Relaxed structures from a DFT study of Sc on Ru's site at the antiphase boundary on (110) in RuAl (Pm-3m)

They can include metastable forms and reference structures, such as a clean host or a free molecule. Learned potentials proposed many of the starting structures, and made any amorphous part.

A guest at one site (Al66Ru65Sc), relaxed in r2SCAN:
132
Lattice="0 8.4377 0 -8.9495 0 0 -1.4916 0.5593 23.3739" pbc="T T T"
Ru -8.94 1.813 0.938
Ru -5.964 1.813 0.932
Ru -2.969 1.813 0.933
Al -7.455 3.923 0.947
Al -4.466 3.921 0.942
Al -1.477 3.923 0.947
Ru -8.939 6.032 0.935
Ru -5.955 6.03 0.939
Ru -2.976 6.031 0.938
Al -7.455 8.141 0.941
Al -4.466 8.144 0.938
Al -1.477 8.142 0.94
Al -7.46 1.817 3.046
Al -4.466 1.815 3.01
Al -1.469 1.817 3.046
Ru -5.957 3.925 3.047
Ru -2.972 3.925 3.046
Al -7.45 6.034 3.045
Al -1.48 6.034 3.044
Ru -8.939 8.139 3.049
Ru -5.959 8.144 3.038
Ru -2.968 8.144 3.037
Ru -8.94 3.932 3.058
Al -4.464 6.036 3.052
Ru -5.932 1.822 5.112
Ru -2.999 1.821 5.111
Ru -5.971 6.035 5.146
Ru -2.955 6.035 5.147
Al -4.465 8.129 5.137
Ru -8.94 1.818 5.169
Al -7.454 3.921 5.176
Al -4.465 3.944 5.161
Al -1.476 3.919 5.177
Ru -8.94 6.039 5.153
Al -7.451 8.15 5.161
Al -1.479 8.152 5.16
Al -7.361 1.803 7.153
Al -4.466 1.808 7.228
Al -1.57 1.804 7.152
Al -4.466 6.02 7.225
Ru -5.943 8.126 7.249
Ru -2.987 8.125 7.248
Ru -5.956 3.926 7.277
Ru -2.977 3.926 7.276
Al -7.453 6.029 7.254
Al -1.478 6.028 7.256
Ru -8.94 3.875 7.397
Ru -8.941 8.181 7.356
Al -4.464 3.929 9.31
Al -7.332 8.068 9.305
Al -1.596 8.067 9.306
Al -4.464 8.209 9.307
Ru -5.963 1.825 9.429
Ru -2.966 1.823 9.424
Al -7.327 4.081 9.378
Al -1.604 4.081 9.377
Sc -8.941 1.914 9.481
Ru -8.939 6.07 9.481
Ru -5.891 6.063 9.477
Ru -3.036 6.062 9.48
Ru -4.474 2.349 11.552
Ru -1.532 2.35 11.609
Ru -7.41 2.353 11.612
Ru -7.464 6.577 11.592
Ru -4.469 6.59 11.592
Ru -1.474 6.578 11.594
Al -8.946 4.409 11.715
Al -5.971 8.67 11.735
Al -2.972 8.672 11.734
Al -5.946 4.474 11.757
Al -2.994 4.471 11.756
Al -8.944 8.674 11.843
Al -8.947 2.375 13.779
Al -5.959 2.382 13.784
Al -2.979 2.383 13.784
Ru -7.459 4.496 13.778
Ru -4.47 4.49 13.783
Ru -1.481 4.497 13.778
Al -8.943 6.596 13.81
Al -5.959 6.598 13.804
Al -2.982 6.596 13.807
Ru -7.44 8.697 13.808
Ru -4.469 8.709 13.775
Ru -1.499 8.695 13.807
Ru -7.453 2.372 15.884
Ru -4.471 2.373 15.887
Ru -1.489 2.372 15.887
Al -8.945 4.478 15.894
Al -5.966 4.48 15.892
Al -2.975 4.482 15.891
Ru -7.455 6.588 15.904
Ru -4.472 6.586 15.898
Ru -1.485 6.587 15.904
Al -8.945 8.704 15.903
Al -5.953 8.701 15.903
Al -2.988 8.7 15.903
Al -8.943 2.373 17.989
Al -5.964 2.373 17.99
Al -2.979 2.372 17.991
Ru -7.454 4.482 18.006
Ru -4.471 4.481 18.002
Ru -1.49 4.481 18.004
Al -8.945 6.591 18.003
Al -5.961 6.591 18
Al -2.981 6.592 17.998
Ru -7.453 8.701 18.006
Ru -4.471 8.703 18.009
Ru -1.488 8.702 18.005
Ru -7.454 2.377 20.101
Ru -4.47 2.376 20.101
Ru -1.487 2.377 20.099
Al -8.944 4.485 20.109
Al -5.96 4.484 20.11
Al -2.979 4.484 20.108
Ru -7.452 6.595 20.106
Ru -4.469 6.595 20.105
Ru -1.487 6.594 20.103
Al -8.944 8.703 20.107
Al -5.962 8.705 20.111
Al -2.977 8.704 20.109
Al -8.946 2.375 22.203
Al -5.96 2.374 22.206
Al -2.973 2.373 22.203
Ru -7.452 4.483 22.213
Ru -4.467 4.483 22.214
Ru -1.486 4.485 22.211
Al -8.942 6.592 22.208
Al -5.959 6.593 22.208
Al -2.977 6.594 22.208
Ru -7.453 8.702 22.211
Ru -4.467 8.702 22.212
Ru -1.483 8.7 22.208

A guest at one site (Al66Ru65Sc), relaxed in r2SCAN:
132
Lattice="0 8.4377 0 -8.9495 0 0 -1.4916 0.5593 23.3739" pbc="T T T"
Ru -8.94 1.823 0.943
Ru -5.956 1.815 0.934
Ru -2.974 1.816 0.935
Al -7.453 3.925 0.939
Al -4.466 3.925 0.942
Al -1.478 3.925 0.939
Ru -8.94 6.026 0.943
Ru -5.956 6.032 0.934
Ru -2.974 6.032 0.934
Al -7.457 8.143 0.92
Al -4.466 8.144 0.867
Al -1.475 8.144 0.92
Ru -5.972 3.928 3.036
Ru -2.955 3.928 3.036
Ru -8.939 8.146 3.019
Ru -5.906 8.147 2.975
Ru -3.022 8.146 2.976
Al -7.447 1.814 3.056
Al -4.465 1.85 3.054
Al -1.482 1.813 3.055
Ru -8.939 3.927 3.051
Al -7.446 6.042 3.056
Al -4.466 6.008 3.054
Al -1.483 6.042 3.055
Al -1.596 8.15 4.982
Al -7.334 8.15 4.981
Al -4.466 3.93 5.127
Ru -8.94 1.745 5.233
Ru -5.952 1.82 5.161
Ru -2.976 1.821 5.16
Al -7.446 3.929 5.162
Al -1.483 3.929 5.163
Ru -5.953 6.044 5.163
Ru -2.978 6.043 5.161
Ru -8.94 6.113 5.229
Al -4.466 8.149 5.156
Sc -8.939 8.135 7.234
Al -4.465 1.769 7.251
Al -7.352 1.947 7.269
Al -1.578 1.947 7.268
Ru -8.94 3.92 7.289
Ru -5.9 3.924 7.287
Ru -3.031 3.923 7.288
Al -7.357 5.892 7.264
Al -1.576 5.892 7.263
Al -4.466 6.074 7.257
Ru -6.084 8.139 7.294
Ru -2.848 8.139 7.291
Al -7.434 3.957 9.326
Al -1.494 3.957 9.327
Al -4.464 8.171 9.296
Ru -8.937 1.817 9.443
Al -4.464 3.982 9.361
Ru -8.942 6.093 9.434
Ru -5.933 1.844 9.481
Ru -2.991 1.843 9.481
Ru -5.96 6.059 9.481
Ru -2.972 6.06 9.481
Al -7.368 8.212 9.506
Al -1.562 8.21 9.507
Ru -7.455 2.347 11.568
Ru -1.486 2.349 11.571
Ru -4.47 2.363 11.58
Ru -7.457 6.583 11.583
Ru -4.472 6.565 11.585
Ru -1.487 6.581 11.587
Al -8.947 4.458 11.743
Al -5.972 4.453 11.746
Al -2.972 4.454 11.747
Al -8.946 8.679 11.778
Al -5.939 8.677 11.781
Al -3.002 8.676 11.78
Al -8.944 2.374 13.795
Al -5.966 2.377 13.798
Al -2.975 2.377 13.799
Ru -7.455 4.481 13.778
Ru -4.471 4.481 13.775
Ru -1.485 4.481 13.778
Al -8.944 6.593 13.804
Al -5.962 6.59 13.803
Al -2.979 6.59 13.804
Ru -7.452 8.702 13.791
Ru -4.47 8.703 13.796
Ru -1.489 8.702 13.792
Ru -7.454 2.367 15.893
Ru -4.471 2.365 15.892
Ru -1.486 2.367 15.893
Al -8.944 4.477 15.893
Al -5.96 4.477 15.89
Al -2.982 4.476 15.889
Ru -7.453 6.582 15.895
Ru -4.471 6.584 15.895
Ru -1.488 6.582 15.895
Al -8.944 8.695 15.897
Al -5.965 8.696 15.902
Al -2.977 8.696 15.901
Al -8.945 2.371 17.993
Al -5.962 2.37 17.994
Al -2.979 2.37 17.992
Ru -7.452 4.479 18.002
Ru -4.471 4.48 18.001
Ru -1.489 4.48 17.999
Al -8.945 6.588 17.993
Al -5.963 6.589 17.995
Al -2.979 6.589 17.993
Ru -7.455 8.699 18.002
Ru -4.471 8.699 18.001
Ru -1.487 8.699 17.999
Ru -7.455 2.376 20.102
Ru -4.468 2.375 20.101
Ru -1.487 2.378 20.101
Al -8.944 4.483 20.102
Al -5.96 4.483 20.105
Al -2.979 4.483 20.102
Ru -7.455 6.593 20.102
Ru -4.469 6.593 20.102
Ru -1.487 6.59 20.1
Al -8.949 8.702 20.095
Al -5.961 8.702 20.098
Al -2.972 8.702 20.094
Al -8.946 2.375 22.21
Al -5.959 2.373 22.204
Al -2.972 2.375 22.21
Ru -7.45 4.483 22.206
Ru -4.468 4.482 22.207
Ru -1.485 4.483 22.202
Al -8.946 6.591 22.209
Al -5.959 6.593 22.203
Al -2.972 6.591 22.209
Ru -7.459 8.702 22.188
Ru -4.459 8.702 22.187
Ru -1.484 8.702 22.199

A guest at one site (Al66Ru65Sc), relaxed in r2SCAN:
132
Lattice="0 8.4377 0 -8.9495 0 0 -1.4916 0.5593 23.3739" pbc="T T T"
Ru -8.94 1.815 0.913
Ru -5.911 1.813 0.872
Ru -3.02 1.813 0.875
Al -7.449 3.92 0.944
Al -1.482 3.919 0.943
Al -4.466 3.951 0.936
Ru -8.94 6.032 0.943
Ru -5.974 6.032 0.925
Ru -2.955 6.033 0.925
Al -7.451 8.146 0.946
Al -4.466 8.116 0.936
Al -1.481 8.147 0.946
Al -7.34 1.815 2.881
Al -1.588 1.813 2.882
Ru -5.95 3.926 3.044
Ru -2.977 3.925 3.043
Al -4.465 6.033 3.004
Ru -5.947 8.142 3.043
Ru -2.982 8.142 3.043
Al -4.466 1.816 3.058
Ru -8.939 3.856 3.112
Al -7.447 6.034 3.06
Al -1.482 6.035 3.061
Ru -8.939 8.211 3.114
Sc -8.939 1.808 5.148
Ru -6.097 1.815 5.167
Ru -2.832 1.815 5.164
Al -4.465 3.855 5.164
Al -7.348 4.071 5.166
Al -1.581 4.07 5.166
Ru -8.939 6.039 5.172
Ru -5.872 6.035 5.167
Ru -3.055 6.033 5.168
Al -7.342 7.995 5.165
Al -1.588 7.994 5.165
Al -4.465 8.207 5.166
Ru -8.939 3.858 7.227
Ru -8.939 8.21 7.226
Al -4.466 1.807 7.251
Ru -5.95 3.92 7.297
Ru -2.982 3.919 7.296
Al -7.446 6.027 7.259
Al -4.466 6.028 7.311
Al -1.486 6.028 7.259
Ru -5.953 8.136 7.3
Ru -2.979 8.136 7.299
Al -7.349 1.81 7.42
Al -1.583 1.81 7.42
Al -7.455 3.939 9.319
Al -1.475 3.939 9.319
Al -4.464 3.955 9.338
Al -7.46 8.156 9.322
Al -4.465 8.15 9.336
Al -1.471 8.156 9.322
Ru -8.942 1.819 9.502
Ru -5.933 1.824 9.531
Ru -2.996 1.824 9.533
Ru -8.943 6.022 9.482
Ru -5.972 6.038 9.494
Ru -2.96 6.038 9.495
Ru -7.45 2.364 11.599
Ru -4.471 2.365 11.622
Ru -1.487 2.363 11.603
Ru -7.458 6.584 11.581
Ru -4.473 6.574 11.587
Ru -1.488 6.583 11.584
Al -8.945 4.46 11.728
Al -5.966 4.457 11.741
Al -2.977 4.457 11.741
Al -8.946 8.679 11.742
Al -5.964 8.667 11.744
Al -2.978 8.668 11.745
Al -8.943 2.388 13.806
Al -5.966 2.388 13.811
Al -2.975 2.388 13.81
Ru -7.456 4.497 13.773
Ru -4.47 4.496 13.776
Ru -1.484 4.497 13.772
Al -8.944 6.607 13.798
Al -5.963 6.605 13.799
Al -2.978 6.605 13.799
Ru -7.454 8.713 13.776
Ru -4.471 8.712 13.775
Ru -1.486 8.713 13.777
Ru -7.456 2.376 15.893
Ru -4.47 2.376 15.892
Ru -1.487 2.376 15.891
Al -8.944 4.488 15.887
Al -5.963 4.487 15.888
Al -2.978 4.487 15.886
Ru -7.453 6.595 15.891
Ru -4.471 6.594 15.891
Ru -1.487 6.594 15.889
Al -8.944 8.706 15.888
Al -5.962 8.707 15.889
Al -2.979 8.706 15.888
Al -8.949 2.378 17.983
Al -5.962 2.378 17.985
Al -2.975 2.377 17.982
Ru -7.455 4.489 17.998
Ru -4.469 4.489 17.997
Ru -1.488 4.49 17.995
Al -8.945 6.596 17.989
Al -5.962 6.596 17.99
Al -2.979 6.597 17.988
Ru -7.455 8.705 17.999
Ru -4.471 8.705 17.998
Ru -1.487 8.705 17.995
Ru -7.46 2.379 20.082
Ru -4.463 2.38 20.081
Ru -1.486 2.379 20.091
Al -8.948 4.489 20.101
Al -5.961 4.487 20.098
Al -2.974 4.488 20.102
Ru -7.453 6.599 20.097
Ru -4.47 6.599 20.096
Ru -1.487 6.598 20.092
Al -8.949 8.706 20.102
Al -5.96 8.707 20.099
Al -2.973 8.706 20.102
Al -5.958 2.376 22.141
Al -8.95 2.376 22.187
Al -2.969 2.377 22.188
Ru -7.451 4.486 22.199
Ru -4.467 4.487 22.199
Ru -1.484 4.493 22.206
Al -8.947 6.595 22.204
Al -5.959 6.595 22.206
Al -2.97 6.595 22.204
Ru -7.452 8.703 22.2
Ru -4.466 8.702 22.2
Ru -1.484 8.697 22.208

A guest at one site (Al66Ru65Sc), relaxed in r2SCAN:
132
Lattice="0 8.4377 0 -8.9495 0 0 -1.4916 0.5593 23.3739" pbc="T T T"
Sc -8.941 1.817 0.948
Ru -6.1 1.812 0.948
Ru -2.83 1.814 0.943
Al -4.467 3.85 0.943
Al -7.348 4.074 0.944
Al -1.584 4.075 0.943
Ru -8.94 6.032 0.949
Ru -5.865 6.032 0.944
Ru -3.066 6.031 0.946
Al -7.348 7.991 0.945
Al -1.584 7.991 0.945
Al -4.466 8.217 0.943
Ru -8.939 3.853 2.994
Ru -8.938 8.205 2.995
Al -4.465 1.813 3.051
Ru -5.95 3.923 3.063
Ru -2.981 3.923 3.061
Al -7.446 6.031 3.058
Al -4.465 6.032 3.117
Al -1.484 6.031 3.058
Ru -5.948 8.139 3.064
Ru -2.981 8.139 3.062
Al -7.35 1.813 3.227
Al -1.581 1.812 3.226
Ru -8.94 1.816 5.197
Ru -5.913 1.816 5.227
Ru -3.018 1.815 5.226
Al -7.45 3.918 5.168
Al -4.465 3.947 5.176
Al -1.482 3.918 5.167
Ru -8.94 6.035 5.169
Ru -5.975 6.034 5.186
Ru -2.956 6.034 5.184
Al -7.45 8.147 5.169
Al -4.465 8.116 5.178
Al -1.482 8.147 5.168
Al -7.454 1.805 7.28
Al -4.466 1.806 7.324
Al -1.48 1.806 7.28
Ru -8.941 3.921 7.289
Ru -5.959 3.918 7.297
Ru -2.974 3.918 7.296
Al -7.455 6.025 7.269
Al -4.466 6.024 7.267
Al -1.478 6.025 7.269
Ru -8.941 8.13 7.29
Ru -5.958 8.134 7.299
Ru -2.974 8.134 7.297
Al -7.452 3.953 9.325
Al -4.466 3.953 9.329
Al -1.48 3.952 9.324
Al -7.452 8.169 9.326
Al -4.464 8.168 9.331
Al -1.48 8.169 9.325
Ru -8.943 1.83 9.486
Ru -5.961 1.828 9.493
Ru -2.971 1.828 9.494
Ru -8.941 6.047 9.486
Ru -5.956 6.047 9.485
Ru -2.973 6.045 9.485
Ru -7.454 2.364 11.581
Ru -4.471 2.365 11.583
Ru -1.485 2.363 11.582
Ru -7.451 6.582 11.579
Ru -4.471 6.583 11.578
Ru -1.483 6.583 11.578
Al -8.944 4.46 11.731
Al -5.962 4.459 11.733
Al -2.978 4.46 11.73
Al -8.943 8.676 11.733
Al -5.962 8.677 11.735
Al -2.978 8.676 11.733
Al -8.947 2.384 13.784
Al -5.962 2.385 13.787
Al -2.973 2.384 13.784
Ru -7.453 4.493 13.766
Ru -4.468 4.493 13.766
Ru -1.486 4.494 13.764
Al -8.942 6.603 13.787
Al -5.96 6.603 13.789
Al -2.979 6.603 13.787
Ru -7.453 8.711 13.767
Ru -4.469 8.711 13.766
Ru -1.486 8.708 13.765
Ru -7.46 2.376 15.868
Ru -4.464 2.375 15.867
Ru -1.487 2.376 15.876
Al -8.948 4.488 15.88
Al -5.962 4.486 15.878
Al -2.974 4.488 15.881
Ru -7.452 6.594 15.881
Ru -4.471 6.594 15.88
Ru -1.487 6.595 15.873
Al -8.948 8.706 15.881
Al -5.962 8.707 15.878
Al -2.975 8.706 15.881
Al -5.961 2.376 17.925
Al -8.952 2.375 17.967
Al -2.971 2.376 17.968
Ru -7.455 4.487 17.987
Ru -4.47 4.488 17.987
Ru -1.487 4.493 17.992
Al -8.951 6.595 17.979
Al -5.962 6.595 17.985
Al -2.972 6.595 17.98
Ru -7.454 8.704 17.987
Ru -4.47 8.704 17.987
Ru -1.488 8.697 17.991
Ru -7.411 2.378 20.034
Ru -4.513 2.378 20.036
Ru -1.486 2.378 20.069
Al -8.947 4.482 20.104
Al -5.961 4.512 20.095
Al -2.974 4.482 20.103
Ru -7.472 6.597 20.079
Ru -4.451 6.597 20.079
Ru -1.486 6.598 20.092
Al -8.947 8.71 20.103
Al -5.962 8.68 20.096
Al -2.973 8.71 20.103
Al -8.843 2.375 22.044
Al -3.075 2.376 22.042
Al -5.961 2.374 22.216
Ru -7.444 4.486 22.199
Ru -4.475 4.486 22.199
Al -8.944 6.594 22.21
Al -5.959 6.594 22.152
Al -2.976 6.593 22.212
Ru -7.445 8.701 22.2
Ru -4.473 8.701 22.198
Ru -1.485 4.42 22.268
Ru -1.485 8.767 22.269

A guest at one site (Al66Ru65Sc), relaxed in r2SCAN:
132
Lattice="0 8.4377 0 -8.9495 0 0 -1.4916 0.5593 23.3739" pbc="T T T"
Ru -5.956 1.746 0.89
Al -7.447 3.922 0.947
Al -4.467 3.922 0.946
Ru -5.956 6.096 0.891
Al -1.482 8.141 0.937
Ru -8.946 1.815 0.958
Ru -2.966 1.814 0.959
Al -1.483 3.923 1.005
Ru -8.946 6.028 0.958
Ru -2.967 6.028 0.959
Al -7.55 8.141 1.112
Al -4.366 8.141 1.114
Al -7.445 1.808 3.059
Al -4.469 1.808 3.059
Al -1.481 1.842 3.068
Ru -8.918 3.922 3.076
Ru -5.956 3.923 3.065
Ru -2.994 3.922 3.077
Al -7.445 6.037 3.06
Al -4.468 6.038 3.061
Al -1.482 6.004 3.068
Ru -8.986 8.141 3.121
Ru -5.957 8.141 3.085
Ru -2.925 8.142 3.119
Ru -8.939 1.816 5.173
Ru -5.956 1.822 5.169
Ru -2.975 1.817 5.173
Al -7.442 3.923 5.179
Al -4.472 3.924 5.18
Al -1.482 3.922 5.172
Ru -8.94 6.034 5.173
Ru -5.957 6.028 5.169
Ru -2.973 6.033 5.174
Al -7.442 8.142 5.188
Al -4.471 8.141 5.188
Al -1.483 8.142 5.234
Al -7.446 1.806 7.262
Al -4.469 1.806 7.263
Al -1.483 1.804 7.265
Ru -8.943 3.916 7.291
Ru -5.957 3.916 7.298
Ru -2.972 3.916 7.291
Al -7.446 6.023 7.262
Al -4.469 6.022 7.262
Al -1.482 6.024 7.266
Ru -8.935 8.134 7.304
Ru -5.957 8.135 7.294
Ru -2.98 8.134 7.305
Al -7.451 3.95 9.325
Al -4.463 3.951 9.325
Al -1.482 3.951 9.324
Al -7.444 8.169 9.33
Al -4.47 8.171 9.332
Al -1.481 8.169 9.33
Ru -8.94 1.827 9.477
Ru -5.959 1.829 9.477
Ru -2.973 1.827 9.478
Ru -8.94 6.044 9.478
Ru -5.959 6.044 9.478
Ru -2.975 6.046 9.478
Ru -7.451 2.366 11.572
Ru -4.471 2.365 11.572
Ru -1.486 2.363 11.572
Ru -7.452 6.581 11.573
Ru -4.471 6.582 11.573
Ru -1.488 6.582 11.572
Al -8.947 4.459 11.725
Al -5.959 4.459 11.725
Al -2.978 4.458 11.726
Al -8.94 8.676 11.718
Al -5.966 8.678 11.72
Al -2.979 8.678 11.72
Ru -4.475 8.713 13.746
Ru -1.48 8.713 13.745
Al -8.941 2.387 13.788
Al -5.964 2.387 13.788
Al -2.978 2.385 13.783
Ru -7.453 4.494 13.752
Ru -4.467 4.494 13.759
Ru -1.488 4.494 13.759
Al -8.941 6.603 13.787
Al -5.964 6.603 13.788
Al -2.978 6.605 13.784
Ru -7.453 8.712 13.756
Al -2.978 8.705 15.816
Ru -7.453 2.381 15.881
Ru -4.47 2.376 15.877
Ru -1.488 2.376 15.876
Al -8.938 4.486 15.87
Al -5.968 4.486 15.871
Al -2.979 4.487 15.878
Ru -7.454 6.588 15.881
Ru -4.471 6.593 15.877
Ru -1.486 6.592 15.877
Al -8.939 8.706 15.862
Al -5.968 8.705 15.861
Ru -4.424 8.706 17.929
Ru -1.536 8.705 17.931
Al -8.942 2.371 17.989
Al -5.965 2.372 17.99
Al -2.979 2.406 17.982
Ru -7.454 4.487 17.985
Ru -4.492 4.487 17.974
Ru -1.467 4.487 17.973
Al -8.941 6.601 17.991
Al -5.966 6.601 17.991
Al -2.98 6.567 17.982
Ru -7.454 8.706 17.964
Al -9.044 8.706 19.936
Al -5.86 8.706 19.938
Al -2.977 4.487 20.045
Ru -4.464 2.381 20.092
Ru -1.493 2.381 20.091
Al -8.943 4.488 20.104
Al -5.963 4.487 20.103
Ru -4.464 6.595 20.092
Ru -1.494 6.596 20.091
Al -2.979 8.706 20.113
Ru -7.454 2.314 20.159
Ru -7.454 6.663 20.16
Al -2.976 2.304 22.211
Al -9.043 2.524 22.212
Al -5.859 2.524 22.212
Ru -7.451 4.484 22.212
Ru -4.378 4.485 22.211
Ru -1.574 4.484 22.213
Al -9.043 6.445 22.212
Al -5.859 6.445 22.212
Al -2.976 6.665 22.212
Ru -10.296 8.703 22.209
Sc -7.451 8.703 22.212
Ru -4.606 8.703 22.214
